Relaxed structures from a DFT study of an O vacancy near the interface of amorphous Al2O3 on amorphous InGa3Zn2O8

They can include metastable forms and reference structures, such as a clean host or a free molecule. Learned potentials proposed many of the starting structures, and made any amorphous part.

A reaction's end (Al52Ga30H2In10O157Zn20), relaxed in r2SCAN:
271
Lattice="11 0 0 0 11 0 0 0 25.3497" pbc="T T T"
Ga 8.348 3.899 0.219
O 7.84 9.38 0.228
O 0.261 9.909 0.282
In 2.498 3.903 0.411
Zn 7.503 0.328 0.713
Zn 3.588 0.678 0.682
O 5.595 7.188 0.739
Ga 9.56 9.102 0.923
Ga 5.521 5.224 0.954
Ga 3.419 7.336 1
O 8.918 5.468 1.14
O 5.758 3.18 1.212
O 3.662 5.463 1.154
In 10.949 6.199 1.231
O 1.493 7.729 1.195
O 8.989 2.821 1.588
O 2.957 2.295 1.666
Zn 10.927 2.882 1.663
O 3.276 10.108 1.739
O 0.345 0.998 1.753
Zn 1.427 9.706 1.889
O 8.954 10.564 2.144
O 6.228 0.346 2.194
O 0.745 4.486 2.312
O 9.831 7.803 2.318
Ga 5.997 2.095 2.643
Zn 8.263 6.392 2.746
O 5.978 5.495 2.791
O 3.908 7.808 2.778
Ga 10.257 0.416 3.141
O 7.237 7.995 3.099
Zn 8.696 3.659 3.259
Ga 5.601 7.274 3.314
Ga 2.77 2.011 3.445
Ga 3.848 9.869 3.457
In 7.265 10.011 3.473
O 0.338 9.848 3.577
O 4.593 2.527 3.881
O 7.279 2.46 3.903
Zn 4.716 4.566 3.875
O 0.901 6.734 3.877
Ga 10.666 8.09 3.947
O 2.857 0.351 4.141
Ga 1.199 4.823 4.067
O 9.963 1.857 4.295
O 8.684 5.233 4.286
Zn 2.754 7.135 4.307
O 5.407 9.761 4.412
O 1.691 2.957 4.555
O 3.052 5.216 4.673
O 2.959 8.896 5.028
O 8.586 10.695 4.971
Zn 1.564 10.287 5.062
Ga 8.227 1.537 5.215
O 5.189 7.205 5.158
Ga 5.308 2.444 5.645
O 5.798 4.24 5.574
O 10.078 8.107 5.66
O 0.45 4.722 5.815
Zn 10.683 2.875 5.88
Ga 4.626 8.824 5.981
O 6.544 1.166 6.101
In 7.774 4.929 6.171
Zn 4.816 5.864 6.408
O 8.702 2.871 6.503
In 2.354 3.933 6.512
Zn 10.748 6.399 6.607
O 3.772 2.259 6.744
In 9.073 9.589 6.728
O 0.882 10.505 6.783
O 4.521 10.413 7.017
O 7.075 9.146 7.236
Zn 2.202 0.85 7.301
O 0.987 2.465 7.412
O 9.16 5.755 7.422
O 1.326 7.183 7.423
Ga 6.306 10.81 7.384
O 3.54 5.15 7.729
O 6.342 5.831 7.707
H 5.646 3.391 7.849
O 4.315 7.987 7.771
Ga 0.946 8.919 7.766
O 8.884 0.295 8.058
Ga 4.594 2.039 8.508
In 8.078 2.244 8.532
O 10.186 8.975 8.492
Zn 2.826 6.855 8.692
Ga 3.965 9.753 8.746
O 6.2 1.106 8.75
Ga 5.154 4.757 8.81
In 6.239 7.704 8.814
O 3.317 0.738 8.935
O 2.182 9.349 9.018
H 7.52 3.946 9.13
Ga 0.466 2.624 9.208
Zn 9.044 5.127 9.212
O 9.769 3.225 9.52
O 5.584 9.609 9.678
O 1.682 3.88 9.835
Ga 9.641 10.914 9.762
O 0.259 0.862 9.863
O 4.554 3.274 9.889
O 4.924 6.226 9.941
O 7.933 7.168 9.916
Ga 9.619 7.901 9.909
Zn 1.954 0.009 10.248
O 10.367 6.269 10.195
Zn 6.353 0.189 10.602
O 8.26 1.012 10.557
O 2.346 6.898 10.716
Ga 3.073 3.279 10.937
O 9.775 9.452 10.997
In 0.89 5.36 11.221
O 3.05 9.832 11.332
O 2.458 1.677 11.558
In 9.216 2.587 11.671
Zn 7.732 6.289 11.714
Ga 4.286 6.404 11.691
Ga 2.226 8.361 11.947
O 5.345 1.016 12.051
O 0.022 3.552 12.068
O 8.209 4.461 12.094
O 3.423 4.692 12.095
O 5.988 6.952 12.329
Zn 3.683 0.188 12.532
O 10.28 1.046 12.838
Ga 1.065 1.468 12.8
Ga 9.821 9.078 12.848
O 8.458 7.814 12.944
O 3.475 7.502 13.041
O 0.619 8.318 12.97
O 0.713 5.639 13.311
Ga 6.194 1.877 13.391
Ga 6.689 8.236 13.497
O 1.963 10.99 13.513
O 8.037 2.127 13.608
O 5.992 3.691 13.638
Al 0.176 4.053 13.839
Al 7.844 4.094 13.796
Zn 4.127 4.165 13.774
O 6.567 10.032 13.762
O 1.363 2.744 14.04
Al 0.744 7.069 14.272
O 9.71 10.005 14.435
Ga 9.448 0.935 14.584
O 9.548 4.033 14.576
O 7.504 5.606 14.766
Al 3.759 7.515 14.855
O 4.209 5.712 15.037
O 5.526 1.368 15.103
O 5.785 7.612 15.085
O 3.41 9.314 15.13
Al 2.04 10.464 15.16
O 2.104 6.833 15.317
O 10.355 7.282 15.301
Al 6.482 10.843 15.295
O 3.314 3.434 15.511
Al 5.893 5.789 15.616
Al 8.798 6.488 15.693
Al 1.514 2.507 15.814
O 8.075 0.375 15.899
O 10.562 1.902 15.891
O 0.847 4.292 15.86
Al 2.548 5.138 15.86
Al 9.98 8.988 15.935
O 0.705 9.655 16.049
O 2.335 0.95 16.053
O 8.306 8.204 16.094
Al 4.819 2.698 16.159
Al 9.86 3.575 16.366
O 5.861 4.122 16.465
O 5.781 9.809 16.517
Al 6.633 8.215 16.726
Al 4.117 9.369 16.768
O 8.161 2.877 16.949
O 9.044 5.192 16.916
O 4.117 7.651 17.03
O 6.732 6.372 17.171
Al 7.377 4.426 17.353
Al 8.044 1.215 17.465
O 2.651 5.3 17.609
O 4.392 1.952 17.66
O 2.957 10.204 17.674
O 1.63 2.579 17.767
Al 1.202 9.629 17.782
Al 2.764 1.036 17.918
Al 2.937 6.975 18.148
O 10.273 9.125 18.121
O 10.407 3.486 18.189
O 1.482 7.963 18.241
O 6.619 0.627 18.329
Al 1.276 4.343 18.347
O 9.442 0.824 18.481
Al 0.005 1.815 18.521
O 6.93 8.546 18.457
O 0.98 0.227 18.581
O 0.208 5.742 18.596
Al 9.549 5.068 18.948
Al 7.332 6.842 18.922
Al 10.832 7.449 18.958
O 7.595 4.784 19.077
O 9.077 6.873 19.083
Al 5.221 1.569 19.21
Al 9.536 10.257 19.346
Al 6.464 10.073 19.372
O 3.48 0.956 19.674
O 4.811 9.362 19.652
O 3.542 6.804 19.779
O 6.045 2.921 20.133
O 1.97 4.251 20.071
O 6.045 6.45 20.085
O 0.551 1.913 20.242
O 8.04 10.081 20.229
Al 1.067 0.167 20.475
Al 6.229 4.71 20.519
O 5.795 0.471 20.623
Al 4.988 7.838 20.637
O 2.186 9.757 20.593
O 9.861 4.71 20.676
O 0.262 7.512 20.682
Al 3.867 10.487 20.674
Al 3.02 5.503 20.825
O 10.52 10.34 20.775
Al 1.386 3.038 21.246
O 4.451 4.611 21.393
Al 6.646 1.824 21.483
Al 0.118 5.839 21.536
Al 1.807 8.161 21.533
O 6.327 8.58 21.629
O 1.876 6.258 21.93
O 3.669 8.202 21.886
Al 7.684 9.572 21.893
O 8.326 2.346 21.973
O 7.261 4.886 22.032
Al 8.944 4.212 22.14
O 1.086 0.419 22.275
O 2.764 2.453 22.256
O 0.491 3.989 22.393
O 3.995 10.935 22.486
Al 10.704 10.188 22.59
Al 4.206 3.399 22.662
O 9.175 9.063 22.722
O 5.696 2.461 22.848
O 9.857 6.04 22.775
O 7.181 0.101 22.857
Al 2.561 0.827 23.047
O 0.897 8.843 23.04
Al 6.639 5.769 23.447
Al 8.513 1.362 23.467
O 5.063 6.389 23.452
Al 4.276 7.913 23.487
Al 5.452 10.804 23.53
Al 9.308 7.479 23.551
O 10.018 0.485 23.879
O 9.309 3.768 23.936
Al 0.073 3.983 24.065
O 7.64 7.113 24.052
O 5.439 9.146 24.158
O 4.091 3.493 24.424
O 2.944 8.02 24.642
O 2.146 0.552 24.703
Al 5.745 2.602 24.773
O 6.674 4.574 24.828
Al 1.116 8.399 24.782
O 5.165 0.866 24.909
O 7.568 1.922 24.871
O 0.951 5.181 24.995
O 10.324 7.716 24.991
O 0.559 2.607 25.069
Al 6.633 8.196 25.076
Al 0.434 0.761 25.225

A reaction's end (Al52Ga30H2In10O157Zn20), relaxed in HSE06:
271
Lattice="11 0 0 0 11 0 0 0 25.3497" pbc="T T T"
Ga 8.396 3.884 0.172
O 7.883 9.351 0.204
O 0.318 9.873 0.252
In 2.567 3.895 0.396
Zn 7.547 0.301 0.658
Zn 3.619 0.663 0.692
O 5.631 7.177 0.688
Ga 9.614 9.057 0.881
Ga 5.577 5.228 0.962
Ga 3.486 7.324 1.006
O 3.721 5.452 1.127
O 8.968 5.451 1.057
O 5.828 3.179 1.209
In 10.985 6.169 1.169
O 1.544 7.684 1.157
O 9.082 2.781 1.486
Zn 0.026 2.864 1.6
O 0.43 0.974 1.673
O 3.014 2.307 1.685
O 3.35 10.091 1.765
Zn 1.51 9.641 1.854
O 9.036 10.496 2.102
O 6.338 0.366 2.18
O 0.777 4.496 2.304
O 9.905 7.759 2.273
Ga 6.072 2.099 2.642
Zn 8.313 6.341 2.688
O 6.025 5.514 2.798
O 3.973 7.784 2.795
Ga 10.374 0.339 3.034
O 7.304 7.952 3.096
Zn 8.841 3.477 3.213
Ga 5.659 7.287 3.383
In 7.346 9.975 3.403
Ga 2.86 2.025 3.471
Ga 3.903 9.856 3.493
O 0.443 9.817 3.552
O 4.687 2.557 3.901
Zn 4.8 4.596 3.927
O 1.027 6.795 3.917
Ga 10.729 8.085 3.9
O 7.327 2.428 3.951
Ga 1.277 4.894 4.027
O 2.92 0.362 4.138
O 10.016 1.755 4.143
O 8.854 5.123 4.13
Zn 2.881 7.166 4.438
O 5.508 9.729 4.36
O 1.732 2.957 4.551
O 3.112 5.202 4.661
O 8.576 10.608 4.976
O 3.1 8.951 5.086
Zn 1.672 10.293 5.105
Ga 8.328 1.437 5.215
O 5.219 7.197 5.218
O 9.968 8.02 5.541
Ga 5.495 2.474 5.626
O 5.977 4.296 5.627
Zn 10.862 2.827 5.654
O 0.504 4.739 5.747
In 8.021 4.692 5.968
Ga 4.863 8.916 6.04
O 6.679 1.225 6.226
O 8.985 2.788 6.333
In 2.407 3.976 6.481
Zn 5.04 5.866 6.534
Zn 10.701 6.374 6.474
O 0.587 10.369 6.643
In 8.865 9.379 6.67
O 4.025 2.582 6.755
O 4.625 10.538 7.034
O 6.825 9.038 7.113
O 9.034 5.833 7.296
O 0.967 2.577 7.428
O 1.212 7.149 7.402
Ga 6.432 10.865 7.591
Zn 1.429 0.706 7.673
O 3.459 5.3 7.69
Ga 0.76 8.848 7.72
O 4.231 8.074 7.793
O 8.41 0.054 8.11
O 6.186 5.748 8.139
Ga 4.315 1.907 8.43
In 7.711 2.627 8.41
O 10.014 8.855 8.4
Ga 3.846 9.833 8.614
Zn 2.658 6.988 8.742
O 3.006 0.73 8.839
O 5.954 1.228 8.846
In 6.048 7.793 8.921
O 2.036 9.406 8.895
Ga 4.765 4.997 9.021
Zn 8.998 5.181 9.053
Ga 0.284 2.777 9.169
O 0.093 0.88 9.551
O 4.259 3.336 9.637
O 9.611 3.351 9.588
Ga 9.379 0.022 9.739
O 5.442 9.743 9.653
O 1.492 3.987 9.892
Ga 9.439 8.009 9.928
O 7.713 7.455 10.041
O 4.506 6.472 10.098
O 9.975 6.302 10.326
Zn 1.755 10.986 10.274
Zn 6.23 0.305 10.633
O 8.139 1.066 10.651
O 1.841 6.988 10.655
Ga 2.902 3.34 10.915
H 6.047 3.28 10.883
O 9.762 9.556 10.97
In 0.583 5.419 11.24
H 6.539 3.708 11.251
O 2.838 9.83 11.338
O 2.309 1.702 11.487
In 9.125 2.624 11.706
Zn 7.831 6.361 11.743
Ga 4.359 6.387 11.916
Ga 2.088 8.305 11.922
O 5.235 1.054 12.14
O 10.927 3.575 12.131
O 3.509 4.644 12.094
O 8.183 4.51 12.189
O 6.035 6.909 12.449
Zn 3.592 0.156 12.508
O 10.248 1.067 12.844
Ga 1.021 1.508 12.845
Ga 9.807 9.165 12.842
O 3.399 7.511 13.034
O 8.463 7.891 12.965
O 0.552 8.359 13.043
O 0.617 5.672 13.339
Ga 6.16 1.872 13.464
O 1.934 0.052 13.558
O 8.004 2.131 13.644
Ga 6.714 8.257 13.573
O 5.979 3.684 13.755
Zn 4.097 4.111 13.817
O 6.541 10.049 13.821
Al 0.134 4.077 13.893
Al 7.816 4.112 13.873
O 1.365 2.797 14.051
Al 0.678 7.09 14.316
O 9.682 10.044 14.457
Ga 9.415 0.96 14.603
O 9.513 4.033 14.636
O 7.49 5.624 14.836
Al 3.712 7.526 14.881
O 4.186 5.725 15.028
O 5.765 7.625 15.126
O 3.385 9.323 15.137
O 5.515 1.373 15.174
Al 2.02 10.483 15.189
O 2.069 6.83 15.315
O 10.316 7.296 15.376
Al 6.468 10.851 15.358
O 3.304 3.443 15.548
Al 5.864 5.806 15.65
Al 1.494 2.524 15.832
Al 8.759 6.512 15.782
O 8.062 0.393 15.938
O 10.549 1.922 15.89
O 0.836 4.306 15.873
Al 2.527 5.149 15.871
Al 9.953 9.015 15.947
O 2.315 0.971 16.074
O 8.275 8.242 16.12
O 0.681 9.669 16.06
Al 4.81 2.716 16.209
Al 9.832 3.57 16.404
O 5.828 4.153 16.526
O 5.757 9.809 16.561
Al 6.613 8.226 16.771
Al 4.094 9.369 16.779
O 8.137 2.888 16.984
O 9.032 5.194 16.967
O 4.076 7.648 17.018
O 6.736 6.388 17.199
Al 7.36 4.44 17.385
Al 8.031 1.226 17.502
O 2.636 5.31 17.614
O 4.375 1.956 17.696
O 2.927 10.209 17.663
O 1.618 2.588 17.781
Al 1.179 9.633 17.79
Al 2.751 1.039 17.932
O 10.27 9.135 18.138
O 10.405 3.49 18.204
Al 2.915 6.979 18.156
O 1.468 7.971 18.252
O 6.614 0.622 18.354
Al 1.269 4.35 18.354
O 9.45 0.847 18.49
Al 0.01 1.827 18.544
O 6.92 8.538 18.498
O 0.972 0.233 18.591
O 0.207 5.747 18.607
Al 9.549 5.076 18.956
Al 7.333 6.842 18.958
Al 10.829 7.452 18.975
O 7.588 4.793 19.104
O 9.078 6.877 19.098
Al 5.216 1.552 19.23
Al 6.464 10.06 19.425
Al 9.561 10.285 19.353
O 4.79 9.364 19.625
O 3.468 0.939 19.69
O 3.553 6.803 19.771
O 6.053 2.906 20.14
O 1.995 4.255 20.062
O 6.046 6.442 20.114
O 8.07 10.119 20.225
O 0.575 1.915 20.254
Al 1.091 0.169 20.48
Al 6.235 4.696 20.532
O 5.795 0.459 20.634
Al 4.996 7.846 20.617
O 2.186 9.743 20.59
O 9.879 4.7 20.671
O 0.271 7.498 20.692
Al 3.863 10.464 20.678
Al 3.046 5.502 20.822
O 10.542 10.35 20.781
Al 1.434 3.037 21.234
O 4.464 4.594 21.391
Al 6.673 1.805 21.478
Al 0.148 5.817 21.531
Al 1.824 8.15 21.524
O 6.351 8.642 21.541
O 8.35 2.342 21.941
O 1.905 6.263 21.918
O 3.693 8.214 21.872
Al 7.722 9.591 21.881
O 7.28 4.869 22.031
Al 8.962 4.203 22.123
O 1.117 0.411 22.278
O 2.795 2.444 22.253
O 0.549 4.005 22.365
O 4.019 10.925 22.479
Al 10.735 10.175 22.586
Al 4.242 3.378 22.655
O 9.203 9.051 22.703
O 7.219 0.112 22.838
O 5.723 2.437 22.842
O 9.881 6.009 22.769
Al 2.595 0.818 23.038
O 0.929 8.831 23.026
Al 8.565 1.388 23.444
Al 6.663 5.762 23.437
O 5.104 6.408 23.394
Al 9.343 7.463 23.52
Al 4.31 7.923 23.47
Al 5.486 10.817 23.506
O 10.05 0.472 23.861
O 9.362 3.704 23.892
Al 0.126 3.949 24.03
O 7.672 7.11 24.008
O 5.494 9.149 24.111
O 4.138 3.475 24.414
O 3.001 8.026 24.641
O 2.206 0.52 24.69
O 7.597 1.916 24.838
Al 5.786 2.588 24.767
O 6.711 4.573 24.815
Al 1.17 8.38 24.76
O 5.203 0.854 24.905
O 0.638 2.576 25.011
O 1.002 5.131 24.978
O 10.37 7.694 24.95
Al 6.669 8.186 25.035
Al 0.491 0.73 25.183

A reaction's end (Al52Ga30H2In10O157Zn20), relaxed in HSE06:
271
Lattice="11 0 0 0 11 0 0 0 25.3497" pbc="T T T"
Ga 8.365 3.885 0.181
O 7.847 9.335 0.206
O 0.281 9.855 0.247
In 2.535 3.869 0.398
Zn 7.502 0.281 0.678
Zn 3.589 0.651 0.678
O 5.591 7.164 0.668
Ga 9.573 9.049 0.892
Ga 5.547 5.226 0.956
Ga 3.461 7.303 0.989
O 3.688 5.431 1.124
O 8.929 5.438 1.121
O 5.785 3.171 1.193
In 10.959 6.157 1.221
O 1.514 7.67 1.167
O 9.009 2.796 1.532
Zn 10.954 2.833 1.608
O 0.369 0.949 1.672
O 2.972 2.281 1.689
O 3.29 10.082 1.748
Zn 1.448 9.627 1.858
O 8.966 10.495 2.11
O 6.275 0.339 2.204
O 0.712 4.446 2.324
O 9.848 7.766 2.301
Ga 6.031 2.089 2.616
Zn 8.264 6.376 2.72
O 5.989 5.517 2.794
O 3.939 7.776 2.779
Ga 10.311 0.328 3.04
O 7.236 7.956 3.14
Zn 8.731 3.631 3.191
Ga 5.602 7.271 3.439
Ga 2.826 1.996 3.475
Ga 3.839 9.833 3.466
In 7.27 9.966 3.451
O 0.371 9.798 3.557
O 4.652 2.538 3.875
O 7.295 2.457 3.905
Zn 4.751 4.586 3.898
O 0.917 6.728 3.874
Ga 10.666 8.06 3.947
Ga 1.216 4.823 4.047
O 2.873 0.327 4.143
O 10.019 1.756 4.17
O 8.754 5.192 4.225
Zn 2.779 7.097 4.305
O 5.408 9.656 4.396
O 1.71 2.903 4.589
O 3.049 5.165 4.575
O 8.575 10.627 4.946
O 2.925 8.879 5.025
Ga 8.331 1.475 5.117
Zn 1.57 10.311 5.097
O 5.106 7.137 5.253
Ga 5.496 2.489 5.575
O 5.945 4.293 5.589
O 10.001 8.019 5.634
Zn 10.812 2.805 5.726
O 0.473 4.699 5.776
Ga 4.553 8.792 6.005
O 6.664 1.179 6.102
In 7.919 4.801 6.096
O 8.892 2.795 6.347
In 2.394 3.885 6.49
Zn 4.888 5.757 6.585
Zn 10.732 6.336 6.58
O 4.066 2.499 6.741
In 9.09 9.575 6.71
O 0.553 10.34 6.681
O 4.499 10.431 6.973
O 7.077 9.195 7.282
Ga 6.26 10.83 7.328
O 0.947 2.48 7.45
O 9.133 5.68 7.435
O 1.231 7.121 7.545
O 3.429 5.163 7.655
Zn 1.551 0.627 7.758
O 4.199 8.067 7.824
Ga 0.822 8.825 7.801
O 6.324 5.903 7.89
H 6.949 3.532 8.044
O 8.908 0.29 8.072
In 8.072 2.188 8.327
Ga 4.497 2.021 8.451
O 10.087 8.94 8.526
O 6.107 1.121 8.704
Zn 2.84 6.706 8.696
Ga 3.86 9.831 8.688
In 6.146 7.853 8.829
O 3.191 0.847 8.912
O 2.017 9.681 8.858
Ga 0.32 2.809 9.195
Zn 8.876 5.254 9.252
Ga 5.713 4.923 9.359
O 9.559 3.313 9.474
O 4.59 3.398 9.681
O 5.433 9.692 9.695
O 0.229 0.978 9.759
O 1.601 3.988 9.84
Ga 9.612 10.981 9.791
O 4.763 6.395 10.028
O 7.791 7.372 10.002
Ga 9.496 8 9.989
H 7.099 4.68 10.154
Zn 1.94 0.177 10.368
O 10.099 6.321 10.383
O 8.222 1.052 10.546
Zn 6.291 0.257 10.554
O 2.073 6.997 10.654
Ga 3.102 3.412 10.81
O 9.805 9.547 11.042
In 0.763 5.458 11.191
O 2.933 9.865 11.334
O 2.481 1.832 11.56
In 9.141 2.589 11.683
Zn 7.834 6.32 11.773
Ga 4.407 6.443 11.827
Ga 2.176 8.349 11.93
O 10.974 3.566 11.975
O 5.346 1.036 12.074
O 3.548 4.716 12.056
O 8.278 4.474 12.21
O 6.077 6.925 12.449
Zn 3.7 0.177 12.533
Ga 1.11 1.592 12.843
O 10.325 1.131 12.867
Ga 9.859 9.131 12.891
O 3.478 7.536 13.02
O 8.506 7.87 12.974
O 0.627 8.353 13.038
O 0.608 5.667 13.3
Ga 6.205 1.863 13.43
O 2.005 0.115 13.539
O 8.046 2.115 13.638
Ga 6.755 8.262 13.57
O 6.016 3.678 13.673
Al 0.049 4.07 13.697
Zn 4.144 4.16 13.777
O 6.582 10.055 13.807
Al 7.845 4.088 13.872
O 1.296 2.896 14.091
Al 0.712 7.071 14.304
O 9.731 10.048 14.473
Ga 9.467 0.964 14.615
O 9.563 4.026 14.632
O 7.526 5.614 14.816
Al 3.754 7.522 14.869
O 4.235 5.728 15.025
O 5.537 1.373 15.134
O 5.803 7.63 15.118
O 3.406 9.329 15.111
Al 2.049 10.502 15.168
O 2.108 6.791 15.28
Al 6.504 10.858 15.343
O 10.352 7.297 15.362
O 3.333 3.448 15.504
Al 5.906 5.809 15.639
Al 8.79 6.511 15.769
O 8.092 0.395 15.929
O 10.578 1.915 15.914
Al 1.478 2.532 15.863
Al 2.587 5.135 15.895
Al 9.991 9.013 15.982
O 0.726 9.671 16.046
O 2.334 0.988 16.055
O 0.898 4.293 16.148
O 8.303 8.237 16.107
Al 4.827 2.713 16.18
Al 9.886 3.578 16.419
O 5.868 4.139 16.483
O 5.784 9.816 16.54
Al 6.639 8.229 16.757
Al 4.119 9.383 16.752
O 9.055 5.19 16.95
O 8.167 2.883 16.965
O 4.095 7.666 16.999
O 6.757 6.385 17.184
Al 7.387 4.429 17.37
Al 8.057 1.226 17.496
O 2.726 5.324 17.633
O 2.957 10.222 17.644
O 4.402 1.959 17.672
O 1.637 2.539 17.821
Al 1.215 9.635 17.777
Al 2.775 1.044 17.93
O 10.272 9.124 18.087
O 10.398 3.469 18.229
Al 1.264 4.358 18.228
Al 2.952 6.995 18.159
O 1.491 7.973 18.239
O 6.632 0.62 18.34
O 9.46 0.828 18.492
O 6.932 8.537 18.483
O 0.976 0.205 18.604
Al 0.024 1.814 18.564
O 0.21 5.749 18.568
Al 7.344 6.836 18.947
Al 9.565 5.069 18.956
Al 10.846 7.441 18.954
O 7.598 4.792 19.089
O 9.088 6.875 19.092
Al 5.236 1.551 19.215
Al 9.563 10.259 19.338
Al 6.474 10.062 19.408
O 4.809 9.36 19.634
O 3.504 0.934 19.671
O 3.559 6.819 19.783
O 1.958 4.264 20.028
O 6.063 2.908 20.127
O 6.052 6.44 20.099
O 8.072 10.091 20.219
O 0.562 1.885 20.277
Al 1.076 0.141 20.488
Al 6.233 4.696 20.519
O 5.82 0.461 20.626
Al 4.999 7.838 20.631
O 2.195 9.738 20.586
O 9.879 4.699 20.673
O 0.286 7.487 20.67
Al 3.868 10.463 20.671
Al 3.029 5.486 20.788
O 10.537 10.304 20.773
Al 1.411 3.053 21.208
O 4.45 4.581 21.367
Al 6.668 1.818 21.473
Al 0.15 5.814 21.525
Al 1.828 8.138 21.52
O 6.349 8.613 21.57
O 1.908 6.248 21.912
O 3.687 8.219 21.879
Al 7.713 9.575 21.879
O 8.342 2.335 21.963
O 7.273 4.863 22.024
Al 8.961 4.21 22.131
O 2.768 2.436 22.231
O 1.1 0.367 22.285
O 0.532 3.998 22.374
O 4.011 10.935 22.47
Al 4.215 3.371 22.639
Al 10.72 10.146 22.585
O 9.189 9.037 22.71
O 7.206 0.087 22.849
O 5.705 2.437 22.835
O 9.877 6.015 22.757
Al 2.574 0.815 23.028
O 0.905 8.793 23.027
Al 8.533 1.349 23.449
Al 6.646 5.75 23.43
O 5.085 6.39 23.382
Al 9.326 7.451 23.528
Al 4.286 7.903 23.474
Al 5.469 10.801 23.505
O 10.028 0.454 23.86
O 9.34 3.743 23.913
Al 0.105 3.951 24.042
O 7.654 7.092 24.014
O 5.458 9.137 24.118
O 4.102 3.456 24.401
O 2.967 7.998 24.637
O 2.177 0.525 24.682
O 7.578 1.899 24.847
Al 5.76 2.579 24.755
O 6.686 4.565 24.814
Al 1.134 8.35 24.764
O 5.186 0.841 24.906
O 0.595 2.568 25.023
O 0.971 5.126 25.009
O 10.335 7.671 24.974
Al 6.64 8.171 25.027
Al 0.458 0.717 25.176
